Relaxed structures from a DFT study of these cases:
- a 2-atom Zn cluster on Si(111), with one H on each top Si atom
- a single Zn adatom on Si(111), with one H on each top Si atom
- a 3-atom Zn cluster on Si(111), with one H on each top Si atom
- a 4-atom Zn cluster on Si(111), with one H on each top Si atom
- a 5-atom Zn cluster on Si(111), with one H on each top Si atom
- a 6-atom Zn cluster on Si(111), with one H on each top Si atom

They can include metastable forms and reference structures, such as a clean host or a free molecule. Learned potentials proposed many of the starting structures, and made any amorphous part.

A slab (H18Si54Zn4), relaxed in rev-vdW-DF2 with the first 27 atoms held:
76
Lattice="11.531 0 0 -5.7655 9.9861 0 0 0 28.5" pbc="T T F"
H 1.922 1.11 2
H 5.766 1.11 2
H 9.609 1.11 2
H 0 4.438 2
H 3.844 4.438 2
H 7.687 4.438 2
H -1.922 7.767 2
H 1.922 7.767 2
H 5.766 7.767 2
Si 1.922 1.11 3.496
Si 5.766 1.11 3.496
Si 9.609 1.11 3.496
Si 0 4.438 3.496
Si 3.844 4.438 3.496
Si 7.687 4.438 3.496
Si -1.922 7.767 3.496
Si 1.922 7.767 3.496
Si 5.766 7.767 3.496
Si 0 0 4.28
Si 3.844 0 4.28
Si 7.687 0 4.28
Si -1.922 3.329 4.28
Si 1.922 3.329 4.28
Si 5.766 3.329 4.28
Si -3.844 6.657 4.28
Si 0 6.657 4.28
Si 3.844 6.657 4.28
Si 0.001 0.001 6.638
Si 3.843 0 6.637
Si 7.687 -0.001 6.634
Si -1.92 3.328 6.638
Si 1.922 3.328 6.638
Si 5.766 3.33 6.636
Si 0.001 6.658 6.634
Si 3.843 6.658 6.635
Si 7.687 6.657 6.636
Si 0.001 2.219 7.439
Si 3.845 2.22 7.431
Si 7.687 2.217 7.426
Si -1.92 5.548 7.426
Si 1.921 5.548 7.428
Si 5.763 5.55 7.431
Si -3.843 8.875 7.431
Si 0 8.876 7.428
Si 3.843 8.877 7.427
Si 0.004 2.217 9.802
Si 3.848 2.22 9.789
Si 7.687 2.213 9.783
Si 1.922 5.549 9.786
Si -1.916 5.551 9.783
Si 5.758 5.553 9.79
Si -3.842 8.873 9.79
Si 0.002 8.876 9.785
Si 3.842 8.876 9.784
Si 7.687 4.439 10.524
Si 1.931 1.104 10.558
Si 5.767 1.106 10.558
Si 9.607 1.107 10.557
Si 0.002 4.441 10.558
Si 3.84 4.439 10.56
Si -1.918 7.767 10.558
Si 1.922 7.767 10.556
Si 5.763 7.772 10.56
H 7.714 4.423 12.041
H 1.941 1.098 12.064
H 5.771 1.103 12.064
H 9.597 1.097 12.065
H 3.839 4.444 12.066
H 0.004 4.452 12.067
H -1.913 7.763 12.065
H 1.923 7.767 12.063
H 5.757 7.775 12.066
Zn 6.273 3.635 14.118
Zn 9.049 3.665 14.056
Zn 7.666 6.075 14.117
Zn 0.018 2.212 14.178

A slab (H18Si54Zn4), relaxed in PBEsol with the first 27 atoms held:
76
Lattice="11.531 0 0 -5.7655 9.9861 0 0 0 28.5" pbc="T T F"
H 1.922 1.11 2
H 5.766 1.11 2
H 9.609 1.11 2
H 0 4.438 2
H 3.844 4.438 2
H 7.687 4.438 2
H -1.922 7.767 2
H 1.922 7.767 2
H 5.766 7.767 2
Si 1.922 1.11 3.496
Si 5.766 1.11 3.496
Si 9.609 1.11 3.496
Si 0 4.438 3.496
Si 3.844 4.438 3.496
Si 7.687 4.438 3.496
Si -1.922 7.767 3.496
Si 1.922 7.767 3.496
Si 5.766 7.767 3.496
Si 0 0 4.28
Si 3.844 0 4.28
Si 7.687 0 4.28
Si -1.922 3.329 4.28
Si 1.922 3.329 4.28
Si 5.766 3.329 4.28
Si -3.844 6.657 4.28
Si 0 6.657 4.28
Si 3.844 6.657 4.28
Si 0 0.001 6.625
Si 3.844 0.001 6.625
Si 7.684 -0.001 6.621
Si -1.921 3.329 6.625
Si 1.922 3.329 6.626
Si 5.765 3.332 6.626
Si -3.844 6.657 6.627
Si 0.001 6.657 6.626
Si 3.846 6.656 6.626
Si 0.001 2.22 7.408
Si 3.844 2.22 7.409
Si 7.687 2.217 7.4
Si -1.922 5.548 7.407
Si 1.923 5.548 7.409
Si 5.767 5.549 7.419
Si -3.843 8.877 7.407
Si -0.001 8.876 7.407
Si 3.841 8.878 7.398
Si 7.688 2.214 9.744
Si 3.839 8.88 9.742
Si 0 2.219 9.756
Si 3.845 2.22 9.757
Si -1.92 5.545 9.755
Si 1.923 5.549 9.758
Si 5.769 5.552 9.772
Si -3.845 8.88 9.755
Si 0.002 8.877 9.756
Si 1.923 1.111 10.515
Si 5.767 1.111 10.512
Si 9.608 1.109 10.508
Si 0.002 4.438 10.515
Si 3.844 4.439 10.518
Si 7.693 4.428 10.509
Si -1.922 7.767 10.505
Si 1.924 7.769 10.512
Si 5.758 7.78 10.509
H 1.923 1.108 12.022
H 5.773 1.113 12.019
H 9.602 1.104 12.015
H -0.001 4.44 12.022
H 3.852 4.441 12.031
H 7.702 4.405 12.02
H -1.945 7.754 12.025
H 1.93 7.774 12.019
H 5.739 7.808 12.02
Zn 5.851 5.57 13.858
Zn -3.502 6.951 13.901
Zn 5.929 7.815 15.146
Zn 7.211 5.762 16.075

A slab (H18Si54Zn4), relaxed in rev-vdW-DF2 with the first 27 atoms held:
76
Lattice="11.531 0 0 -5.7655 9.9861 0 0 0 28.5" pbc="T T F"
H 1.922 1.11 2
H 5.766 1.11 2
H 9.609 1.11 2
H 0 4.438 2
H 3.844 4.438 2
H 7.687 4.438 2
H -1.922 7.767 2
H 1.922 7.767 2
H 5.766 7.767 2
Si 1.922 1.11 3.496
Si 5.766 1.11 3.496
Si 9.609 1.11 3.496
Si 0 4.438 3.496
Si 3.844 4.438 3.496
Si 7.687 4.438 3.496
Si -1.922 7.767 3.496
Si 1.922 7.767 3.496
Si 5.766 7.767 3.496
Si 0 0 4.28
Si 3.844 0 4.28
Si 7.687 0 4.28
Si -1.922 3.329 4.28
Si 1.922 3.329 4.28
Si 5.766 3.329 4.28
Si -3.844 6.657 4.28
Si 0 6.657 4.28
Si 3.844 6.657 4.28
Si 0.001 0 6.636
Si 3.844 -0.001 6.636
Si 7.686 0 6.633
Si -1.921 3.328 6.637
Si 1.922 3.328 6.638
Si 5.765 3.329 6.638
Si 0 6.657 6.637
Si 3.845 6.656 6.637
Si 7.686 6.656 6.638
Si 0 2.219 7.433
Si 3.844 2.218 7.43
Si 7.687 2.218 7.427
Si -1.922 5.548 7.432
Si 1.921 5.548 7.431
Si 5.766 5.547 7.437
Si -3.843 8.877 7.429
Si 0.001 8.877 7.43
Si 3.842 8.877 7.423
Si 0 2.218 9.793
Si 3.843 2.216 9.789
Si 7.688 2.216 9.784
Si -1.922 5.547 9.79
Si 1.921 5.548 9.79
Si 5.767 5.547 9.799
Si -3.842 8.877 9.786
Si 0.003 8.877 9.789
Si 3.841 8.878 9.777
Si 5.761 7.774 10.544
Si 1.922 1.107 10.56
Si 5.767 1.11 10.558
Si 9.608 1.107 10.556
Si -0.001 4.439 10.56
Si 3.84 4.435 10.555
Si 7.691 4.431 10.557
Si -1.92 7.768 10.553
Si 1.925 7.767 10.558
H 5.747 7.799 12.05
H 1.922 1.102 12.067
H 5.768 1.113 12.065
H 9.606 1.098 12.063
H -0.001 4.442 12.067
H 3.835 4.431 12.064
H 7.698 4.416 12.064
H -1.922 7.769 12.061
H 1.932 7.77 12.065
Zn 5.538 5.619 14.231
Zn -3.714 7.019 14.411
Zn 5.455 8.214 15.007
Zn 6.49 6.308 16.722

A slab (H18Si54Zn5), relaxed in r2SCAN+rVV10 with the first 27 atoms held:
77
Lattice="11.531 0 0 -5.7655 9.9861 0 0 0 28.5" pbc="T T F"
H 1.922 1.11 2
H 5.766 1.11 2
H 9.609 1.11 2
H 0 4.438 2
H 3.844 4.438 2
H 7.687 4.438 2
H -1.922 7.767 2
H 1.922 7.767 2
H 5.766 7.767 2
Si 1.922 1.11 3.496
Si 5.766 1.11 3.496
Si 9.609 1.11 3.496
Si 0 4.438 3.496
Si 3.844 4.438 3.496
Si 7.687 4.438 3.496
Si -1.922 7.767 3.496
Si 1.922 7.767 3.496
Si 5.766 7.767 3.496
Si 0 0 4.28
Si 3.844 0 4.28
Si 7.687 0 4.28
Si -1.922 3.329 4.28
Si 1.922 3.329 4.28
Si 5.766 3.329 4.28
Si -3.844 6.657 4.28
Si 0 6.657 4.28
Si 3.844 6.657 4.28
Si 3.842 0.001 6.633
Si 7.684 0 6.633
Si 11.528 0.002 6.634
Si 1.921 3.33 6.631
Si 5.764 3.332 6.627
Si 9.607 3.331 6.632
Si -3.844 6.657 6.629
Si -0.002 6.658 6.633
Si 3.842 6.657 6.629
Si -0.004 2.225 7.426
Si 3.843 2.223 7.421
Si 7.68 2.223 7.42
Si -1.926 5.55 7.428
Si 1.92 5.55 7.425
Si 5.763 5.55 7.42
Si -3.848 8.875 7.423
Si -0.004 8.878 7.429
Si 3.839 8.874 7.423
Si -0.008 2.231 9.784
Si 3.847 2.23 9.773
Si 7.67 2.229 9.772
Si -1.932 5.551 9.782
Si 1.918 5.551 9.779
Si 5.759 5.55 9.77
Si -3.852 8.868 9.776
Si -0.008 8.88 9.784
Si 3.834 8.867 9.777
Si 1.919 1.111 10.504
Si 9.594 1.11 10.503
Si 5.757 1.113 10.556
Si 3.838 4.447 10.551
Si 7.676 4.445 10.552
Si -0.008 4.452 10.554
Si -1.93 7.77 10.554
Si 1.908 7.768 10.556
Si 5.755 7.765 10.553
H 1.973 1.102 12.014
H 9.529 1.095 12.014
H 7.661 4.449 12.046
H 3.846 4.452 12.045
H -1.933 7.771 12.049
H 5.752 7.754 12.048
H 5.755 1.121 12.051
H -0.007 4.458 12.052
H 1.905 7.764 12.05
Zn -0.022 0.471 13.636
Zn 1.593 2.678 13.812
Zn 9.942 2.711 13.781
Zn 2.527 0.211 14.087
Zn 8.967 0.287 14.083

A slab (H18Si54Zn5), relaxed in r2SCAN+rVV10 with the first 27 atoms held:
77
Lattice="11.531 0 0 -5.7655 9.9861 0 0 0 28.5" pbc="T T F"
H 1.922 1.11 2
H 5.766 1.11 2
H 9.609 1.11 2
H 0 4.438 2
H 3.844 4.438 2
H 7.687 4.438 2
H -1.922 7.767 2
H 1.922 7.767 2
H 5.766 7.767 2
Si 1.922 1.11 3.496
Si 5.766 1.11 3.496
Si 9.609 1.11 3.496
Si 0 4.438 3.496
Si 3.844 4.438 3.496
Si 7.687 4.438 3.496
Si -1.922 7.767 3.496
Si 1.922 7.767 3.496
Si 5.766 7.767 3.496
Si 0 0 4.28
Si 3.844 0 4.28
Si 7.687 0 4.28
Si -1.922 3.329 4.28
Si 1.922 3.329 4.28
Si 5.766 3.329 4.28
Si -3.844 6.657 4.28
Si 0 6.657 4.28
Si 3.844 6.657 4.28
Si 3.84 0.001 6.631
Si 7.686 0.002 6.632
Si 11.528 0.001 6.631
Si 1.92 3.328 6.627
Si 5.764 3.331 6.632
Si 9.606 3.329 6.631
Si 0 6.658 6.627
Si 3.843 6.66 6.631
Si 7.685 6.659 6.632
Si -0.003 2.221 7.421
Si 3.839 2.222 7.421
Si 7.683 2.222 7.429
Si 1.919 5.547 7.414
Si -1.923 5.551 7.418
Si 5.762 5.551 7.426
Si -3.848 8.879 7.426
Si -0.005 8.878 7.417
Si 3.84 8.88 7.429
Si -0.004 2.224 9.772
Si 3.833 2.224 9.773
Si 7.682 2.224 9.785
Si 1.918 5.546 9.761
Si -1.919 5.555 9.768
Si 5.759 5.554 9.781
Si -3.85 8.88 9.78
Si -0.006 8.873 9.768
Si 3.837 8.882 9.784
Si 1.914 1.114 10.544
Si 5.751 1.107 10.526
Si 9.607 1.119 10.547
Si -0.003 4.444 10.539
Si 3.835 4.443 10.544
Si 7.689 4.452 10.533
Si -1.929 7.772 10.544
Si 1.913 7.761 10.527
Si 5.758 7.773 10.551
H 1.913 1.119 12.039
H 5.736 1.086 12.027
H 9.612 1.132 12.043
H -0.004 4.45 12.034
H 3.821 4.447 12.039
H 7.696 4.463 12.032
H 1.901 7.737 12.024
H -1.922 7.769 12.04
H 5.756 7.772 12.047
Zn 6.252 3.084 13.909
Zn 7.336 0.726 14.21
Zn 3.198 8.7 14.403
Zn 0.665 8.333 14.587
Zn 1.923 9.584 16.509

A slab (H18Si54Zn5), relaxed in r2SCAN+rVV10 with the first 27 atoms held:
77
Lattice="11.531 0 0 -5.7655 9.9861 0 0 0 28.5" pbc="T T F"
H 1.922 1.11 2
H 5.766 1.11 2
H 9.609 1.11 2
H 0 4.438 2
H 3.844 4.438 2
H 7.687 4.438 2
H -1.922 7.767 2
H 1.922 7.767 2
H 5.766 7.767 2
Si 1.922 1.11 3.496
Si 5.766 1.11 3.496
Si 9.609 1.11 3.496
Si 0 4.438 3.496
Si 3.844 4.438 3.496
Si 7.687 4.438 3.496
Si -1.922 7.767 3.496
Si 1.922 7.767 3.496
Si 5.766 7.767 3.496
Si 0 0 4.28
Si 3.844 0 4.28
Si 7.687 0 4.28
Si -1.922 3.329 4.28
Si 1.922 3.329 4.28
Si 5.766 3.329 4.28
Si -3.844 6.657 4.28
Si 0 6.657 4.28
Si 3.844 6.657 4.28
Si 0.002 0.005 6.62
Si 3.847 0.002 6.632
Si -1.916 3.331 6.619
Si 1.925 3.332 6.63
Si 5.763 3.33 6.629
Si -3.844 6.658 6.629
Si 0.003 6.661 6.633
Si 3.843 6.656 6.629
Si 1.915 9.983 6.631
Si 0.002 2.221 7.406
Si 3.843 2.22 7.424
Si 7.694 2.223 7.391
Si -1.919 5.546 7.406
Si 1.922 5.549 7.426
Si 5.765 5.548 7.417
Si -3.846 8.881 7.404
Si -0.005 8.875 7.441
Si 3.848 8.88 7.396
Si 7.701 2.224 9.731
Si 3.852 8.885 9.738
Si 0.002 2.22 9.754
Si 3.843 2.223 9.783
Si -1.922 5.532 9.754
Si 1.924 5.548 9.784
Si 5.765 5.548 9.769
Si -3.86 8.886 9.75
Si 0.004 8.878 9.816
Si 1.916 1.111 10.531
Si 5.785 1.128 10.51
Si 9.611 1.111 10.515
Si -0.001 4.433 10.531
Si 3.848 4.441 10.547
Si 7.686 4.433 10.523
Si -1.952 7.753 10.492
Si 1.945 7.776 10.522
Si 5.76 7.769 10.523
H 1.896 1.109 12.028
H 9.601 1.107 12.014
H 5.958 1.304 12.021
H -0.013 4.414 12.029
H 3.853 4.444 12.043
H 7.696 4.419 12.018
H -2.007 7.73 12.004
H 2.17 7.826 12.038
H 5.757 7.783 12.018
Zn -0.399 8.688 13.144
Zn 1.071 6.664 13.736
Zn 4.455 1.024 13.757
Zn 6.98 1.108 13.902
Zn 2.476 8.763 13.957

A slab (H18Si54Zn5), relaxed in r2SCAN+rVV10 with the first 27 atoms held:
77
Lattice="11.531 0 0 -5.7655 9.9861 0 0 0 28.5" pbc="T T F"
H 1.922 1.11 2
H 5.766 1.11 2
H 9.609 1.11 2
H 0 4.438 2
H 3.844 4.438 2
H 7.687 4.438 2
H -1.922 7.767 2
H 1.922 7.767 2
H 5.766 7.767 2
Si 1.922 1.11 3.496
Si 5.766 1.11 3.496
Si 9.609 1.11 3.496
Si 0 4.438 3.496
Si 3.844 4.438 3.496
Si 7.687 4.438 3.496
Si -1.922 7.767 3.496
Si 1.922 7.767 3.496
Si 5.766 7.767 3.496
Si 0 0 4.28
Si 3.844 0 4.28
Si 7.687 0 4.28
Si -1.922 3.329 4.28
Si 1.922 3.329 4.28
Si 5.766 3.329 4.28
Si -3.844 6.657 4.28
Si 0 6.657 4.28
Si 3.844 6.657 4.28
Si -0.001 -0.001 6.628
Si 7.689 0 6.625
Si 1.923 3.329 6.628
Si 5.767 3.33 6.624
Si 9.608 3.327 6.622
Si -3.844 6.657 6.628
Si 0.002 6.657 6.628
Si 3.844 6.657 6.629
Si -1.923 9.985 6.631
Si -0.003 2.221 7.406
Si 3.847 2.22 7.409
Si 7.688 2.219 7.406
Si -1.921 5.544 7.406
Si 1.923 5.548 7.417
Si 5.766 5.546 7.414
Si -3.846 8.875 7.42
Si 0.003 8.877 7.412
Si 3.844 8.877 7.415
Si -0.011 2.225 9.754
Si 3.854 2.226 9.759
Si 7.692 2.222 9.754
Si -1.922 5.536 9.753
Si 1.922 5.547 9.769
Si 5.766 5.543 9.765
Si -3.852 8.873 9.778
Si 0.011 8.881 9.764
Si 3.841 8.88 9.766
Si 1.922 1.121 10.485
Si 5.774 1.114 10.523
Si 9.607 1.111 10.529
Si 0 4.439 10.531
Si 3.844 4.439 10.533
Si 7.688 4.436 10.528
Si -1.914 7.761 10.487
Si 1.925 7.765 10.533
Si 5.755 7.759 10.529
H 5.786 1.122 12.021
H 9.6 1.122 12.024
H 1.895 1.204 11.996
H -0.007 4.434 12.027
H 3.847 4.435 12.028
H 7.694 4.424 12.023
H -1.871 7.685 11.999
H 1.926 7.766 12.029
H 5.747 7.752 12.029
Zn -2.072 9.911 13.546
Zn -4.944 9.849 13.716
Zn -3.497 7.415 13.756
Zn 2.229 2.012 14.082
Zn -0.928 7.629 14.066

A slab (H18Si54Zn5), relaxed in r2SCAN+rVV10 with the first 27 atoms held:
77
Lattice="11.531 0 0 -5.7655 9.9861 0 0 0 28.5" pbc="T T F"
H 1.922 1.11 2
H 5.766 1.11 2
H 9.609 1.11 2
H 0 4.438 2
H 3.844 4.438 2
H 7.687 4.438 2
H -1.922 7.767 2
H 1.922 7.767 2
H 5.766 7.767 2
Si 1.922 1.11 3.496
Si 5.766 1.11 3.496
Si 9.609 1.11 3.496
Si 0 4.438 3.496
Si 3.844 4.438 3.496
Si 7.687 4.438 3.496
Si -1.922 7.767 3.496
Si 1.922 7.767 3.496
Si 5.766 7.767 3.496
Si 0 0 4.28
Si 3.844 0 4.28
Si 7.687 0 4.28
Si -1.922 3.329 4.28
Si 1.922 3.329 4.28
Si 5.766 3.329 4.28
Si -3.844 6.657 4.28
Si 0 6.657 4.28
Si 3.844 6.657 4.28
Si 0.001 0.001 6.63
Si 7.686 0 6.629
Si -1.92 3.329 6.63
Si 1.921 3.328 6.629
Si 5.77 3.329 6.623
Si -3.841 6.658 6.629
Si -0.001 6.658 6.63
Si 3.843 6.658 6.626
Si -1.921 9.985 6.628
Si -0.001 2.219 7.421
Si 3.849 2.221 7.401
Si 7.689 2.22 7.413
Si -1.921 5.548 7.421
Si 1.923 5.548 7.411
Si 5.765 5.548 7.404
Si -3.843 8.876 7.417
Si 0 8.876 7.417
Si 3.843 8.877 7.411
Si 3.852 2.223 9.745
Si 0.004 2.217 9.776
Si 7.686 2.219 9.764
Si -1.921 5.548 9.776
Si 5.762 5.545 9.752
Si 1.927 5.551 9.761
Si -3.839 8.877 9.769
Si -0.001 8.876 9.769
Si 3.841 8.876 9.761
Si 1.939 1.116 10.511
Si 5.764 1.111 10.524
Si 9.606 1.107 10.523
Si 0.009 4.44 10.525
Si 3.845 4.434 10.52
Si 7.68 4.44 10.518
Si -1.921 7.767 10.538
Si 1.922 7.767 10.528
Si 5.765 7.762 10.509
H 1.976 1.137 12.008
H 5.757 1.119 12.021
H 9.597 1.086 12.022
H 0.027 4.445 12.025
H 3.848 4.429 12.016
H 7.666 4.441 12.018
H -1.923 7.769 12.034
H 1.928 7.766 12.024
H 5.772 7.768 12.02
Zn -1.882 3.445 13.809
Zn -5.203 9.063 13.987
Zn -0.199 1.518 14.251
Zn 2.214 0.836 14.804
Zn 0.273 0.093 16.356

A slab (H18Si54Zn5), relaxed in r2SCAN+rVV10 with the first 27 atoms held:
77
Lattice="11.531 0 0 -5.7655 9.9861 0 0 0 28.5" pbc="T T F"
H 1.922 1.11 2
H 5.766 1.11 2
H 9.609 1.11 2
H 0 4.438 2
H 3.844 4.438 2
H 7.687 4.438 2
H -1.922 7.767 2
H 1.922 7.767 2
H 5.766 7.767 2
Si 1.922 1.11 3.496
Si 5.766 1.11 3.496
Si 9.609 1.11 3.496
Si 0 4.438 3.496
Si 3.844 4.438 3.496
Si 7.687 4.438 3.496
Si -1.922 7.767 3.496
Si 1.922 7.767 3.496
Si 5.766 7.767 3.496
Si 0 0 4.28
Si 3.844 0 4.28
Si 7.687 0 4.28
Si -1.922 3.329 4.28
Si 1.922 3.329 4.28
Si 5.766 3.329 4.28
Si -3.844 6.657 4.28
Si 0 6.657 4.28
Si 3.844 6.657 4.28
Si 0 -0.001 6.628
Si 3.844 0.002 6.629
Si 7.688 0.002 6.63
Si -1.923 3.329 6.628
Si 1.923 3.329 6.627
Si 5.767 3.327 6.63
Si -3.842 6.657 6.626
Si 0.001 6.657 6.627
Si 3.842 6.657 6.627
Si 0 2.221 7.407
Si 3.844 2.22 7.418
Si 7.689 2.22 7.422
Si -1.92 5.548 7.413
Si 1.921 5.547 7.415
Si 5.766 5.549 7.407
Si -3.842 8.875 7.409
Si 0.001 8.875 7.41
Si 3.844 8.875 7.411
Si 0.004 2.22 9.754
Si 3.842 2.221 9.771
Si 7.692 2.218 9.779
Si -1.916 5.549 9.765
Si 1.922 5.548 9.767
Si 5.764 5.552 9.755
Si -3.842 8.873 9.757
Si 0.001 8.87 9.759
Si 3.846 8.872 9.761
Si 1.919 1.104 10.516
Si 5.764 1.102 10.513
Si 9.622 1.103 10.519
Si 0.002 4.434 10.528
Si 3.848 4.444 10.525
Si 7.686 4.448 10.516
Si -1.921 7.768 10.527
Si 1.924 7.767 10.527
Si 5.769 7.767 10.523
H 1.9 1.098 12.013
H 5.735 1.084 12.018
H 9.638 1.099 12.018
H 0 4.427 12.025
H 3.857 4.457 12.022
H 7.682 4.463 12.017
H -1.921 7.773 12.023
H 1.922 7.77 12.023
H 5.772 7.765 12.019
Zn 7.639 2.319 13.728
Zn 2.656 2.72 14.268
Zn 5.132 1.999 14.351
Zn 3.257 0.292 14.773
Zn 3.745 2.122 16.534

A slab (H18Si54Zn5), relaxed in PBEsol with the first 27 atoms held:
77
Lattice="11.531 0 0 -5.7655 9.9861 0 0 0 28.5" pbc="T T F"
H 1.922 1.11 2
H 5.766 1.11 2
H 9.609 1.11 2
H 0 4.438 2
H 3.844 4.438 2
H 7.687 4.438 2
H -1.922 7.767 2
H 1.922 7.767 2
H 5.766 7.767 2
Si 1.922 1.11 3.496
Si 5.766 1.11 3.496
Si 9.609 1.11 3.496
Si 0 4.438 3.496
Si 3.844 4.438 3.496
Si 7.687 4.438 3.496
Si -1.922 7.767 3.496
Si 1.922 7.767 3.496
Si 5.766 7.767 3.496
Si 0 0 4.28
Si 3.844 0 4.28
Si 7.687 0 4.28
Si -1.922 3.329 4.28
Si 1.922 3.329 4.28
Si 5.766 3.329 4.28
Si -3.844 6.657 4.28
Si 0 6.657 4.28
Si 3.844 6.657 4.28
Si 0.002 0.006 6.613
Si 3.848 0.004 6.631
Si -1.915 3.327 6.612
Si 1.93 3.333 6.633
Si 5.761 3.329 6.626
Si -3.844 6.657 6.626
Si 0.006 6.66 6.631
Si 3.842 6.653 6.626
Si 1.91 9.98 6.625
Si 0.004 2.221 7.394
Si 3.848 2.217 7.434
Si 7.692 2.22 7.374
Si -1.917 5.542 7.389
Si 5.764 5.547 7.41
Si 1.923 5.552 7.435
Si -3.846 8.883 7.391
Si -0.008 8.873 7.439
Si 3.846 8.88 7.375
Si -0.005 2.215 9.737
Si 7.694 2.215 9.706
Si -1.922 5.518 9.731
Si -3.869 8.889 9.732
Si 3.842 8.882 9.707
Si 3.858 2.216 9.799
Si 5.766 5.547 9.759
Si 1.926 5.561 9.8
Si 0.014 8.884 9.83
Si 1.913 1.113 10.515
Si 9.603 1.105 10.491
Si -0.001 4.427 10.515
Si 3.851 4.441 10.545
Si 7.685 4.423 10.499
Si -1.965 7.74 10.46
Si 5.75 7.772 10.5
Si 5.798 1.126 10.561
Si 1.951 7.785 10.565
H 1.889 1.106 12.03
H 9.578 1.091 12.001
H -0.02 4.408 12.03
H 7.701 4.408 12.007
H -2.078 7.67 11.984
H 5.745 7.792 12.008
H 6.176 1.394 12.075
H 3.862 4.445 12.054
H 2.387 7.976 12.075
Zn -0.327 8.644 12.631
Zn 4.225 0.833 13.183
Zn 0.97 6.528 13.198
Zn 6.624 0.852 13.962
Zn 2.165 8.607 13.965

A slab (H18Si54Zn5), relaxed in rev-vdW-DF2 with the first 27 atoms held:
77
Lattice="11.531 0 0 -5.7655 9.9861 0 0 0 28.5" pbc="T T F"
H 1.922 1.11 2
H 5.766 1.11 2
H 9.609 1.11 2
H 0 4.438 2
H 3.844 4.438 2
H 7.687 4.438 2
H -1.922 7.767 2
H 1.922 7.767 2
H 5.766 7.767 2
Si 1.922 1.11 3.496
Si 5.766 1.11 3.496
Si 9.609 1.11 3.496
Si 0 4.438 3.496
Si 3.844 4.438 3.496
Si 7.687 4.438 3.496
Si -1.922 7.767 3.496
Si 1.922 7.767 3.496
Si 5.766 7.767 3.496
Si 0 0 4.28
Si 3.844 0 4.28
Si 7.687 0 4.28
Si -1.922 3.329 4.28
Si 1.922 3.329 4.28
Si 5.766 3.329 4.28
Si -3.844 6.657 4.28
Si 0 6.657 4.28
Si 3.844 6.657 4.28
Si 0.002 0 6.636
Si 3.844 0.001 6.635
Si 7.689 0.001 6.639
Si -1.921 3.33 6.637
Si 1.921 3.329 6.633
Si 5.767 3.329 6.638
Si -3.843 6.658 6.638
Si 0.001 6.656 6.635
Si 3.845 6.658 6.637
Si 0.001 2.22 7.428
Si 3.841 2.222 7.426
Si 7.689 2.221 7.436
Si 1.923 5.546 7.428
Si 5.765 5.548 7.431
Si -1.92 5.55 7.431
Si -3.841 8.877 7.431
Si -0.001 8.875 7.423
Si 3.846 8.877 7.431
Si 0.003 2.22 9.785
Si 3.837 2.225 9.784
Si 7.697 2.226 9.798
Si 1.923 5.54 9.787
Si 5.766 5.548 9.789
Si -1.918 5.551 9.79
Si -3.839 8.878 9.79
Si -0.002 8.876 9.781
Si 3.854 8.88 9.791
Si 5.764 1.113 10.526
Si 1.925 7.766 10.527
Si 1.921 1.11 10.56
Si 9.617 1.111 10.562
Si -0.001 4.437 10.559
Si 3.847 4.44 10.565
Si 7.69 4.449 10.563
Si -1.918 7.77 10.563
Si 5.774 7.765 10.561
H 5.727 1.111 12.041
H 1.92 7.748 12.044
H 1.918 1.112 12.067
H 9.627 1.114 12.07
H 0.001 4.434 12.066
H 3.845 4.436 12.072
H 7.69 4.457 12.069
H -1.909 7.775 12.071
H 5.774 7.763 12.067
Zn 0.509 9.192 13.857
Zn 7.321 1.873 14.004
Zn 3.331 8.603 14.075
Zn 1.344 6.535 14.25
Zn 4.525 1.365 14.271

A slab (H18Si54Zn5), relaxed in PBEsol with the first 27 atoms held:
77
Lattice="11.531 0 0 -5.7655 9.9861 0 0 0 28.5" pbc="T T F"
H 1.922 1.11 2
H 5.766 1.11 2
H 9.609 1.11 2
H 0 4.438 2
H 3.844 4.438 2
H 7.687 4.438 2
H -1.922 7.767 2
H 1.922 7.767 2
H 5.766 7.767 2
Si 1.922 1.11 3.496
Si 5.766 1.11 3.496
Si 9.609 1.11 3.496
Si 0 4.438 3.496
Si 3.844 4.438 3.496
Si 7.687 4.438 3.496
Si -1.922 7.767 3.496
Si 1.922 7.767 3.496
Si 5.766 7.767 3.496
Si 0 0 4.28
Si 3.844 0 4.28
Si 7.687 0 4.28
Si -1.922 3.329 4.28
Si 1.922 3.329 4.28
Si 5.766 3.329 4.28
Si -3.844 6.657 4.28
Si 0 6.657 4.28
Si 3.844 6.657 4.28
Si 0.001 0.002 6.627
Si 3.845 0 6.625
Si 7.685 0.002 6.625
Si -1.92 3.329 6.63
Si 1.921 3.326 6.626
Si 5.77 3.327 6.623
Si -3.84 6.658 6.627
Si -0.002 6.657 6.627
Si 3.843 6.657 6.618
Si 0 2.219 7.42
Si 3.847 2.22 7.402
Si 7.69 2.22 7.417
Si -1.921 5.546 7.422
Si 1.923 5.548 7.398
Si 5.765 5.548 7.393
Si -3.843 8.877 7.408
Si 0 8.877 7.408
Si 3.842 8.875 7.395
Si 3.85 2.22 9.746
Si 5.76 5.543 9.736
Si 1.931 5.552 9.742
Si 3.842 8.873 9.738
Si 0.008 2.215 9.774
Si 7.69 2.217 9.771
Si -1.919 5.545 9.777
Si -3.837 8.878 9.756
Si 0.001 8.875 9.757
Si 1.937 1.11 10.518
Si 5.764 1.107 10.516
Si 9.613 1.098 10.513
Si 0.017 4.441 10.515
Si 3.845 4.437 10.506
Si 7.675 4.442 10.512
Si -1.92 7.769 10.523
Si 1.925 7.766 10.508
Si 5.766 7.761 10.484
H 9.645 1.02 12.028
H 1.958 1.109 12.032
H 5.756 1.107 12.023
H 3.849 4.443 12.012
H 0.059 4.454 12.027
H 7.652 4.452 12.026
H -1.924 7.783 12.03
H 1.937 7.764 12.015
H 5.77 7.811 12.027
Zn -1.9 3.352 13.31
Zn 5.98 8.976 13.825
Zn -0.439 1.454 14.24
Zn 1.924 0.625 14.796
Zn 5.729 9.86 16.269
